Relaxed crystal structures

Ca4Ta6O19 (I23), relaxed in r2SCAN:
{"group": "I23", "cell": {"a": 9.257}, "sites": [["Ca", "8c", 0.1407, 0.1407, 0.1407], ["Ta", "12e", 0.1671, 0.5, 0], ["O", "2a", 0, 0, 0], ["O", "12d", 0.3621, 0, 0], ["O", "24f", 0.0246, 0.2866, 0.3277]]}
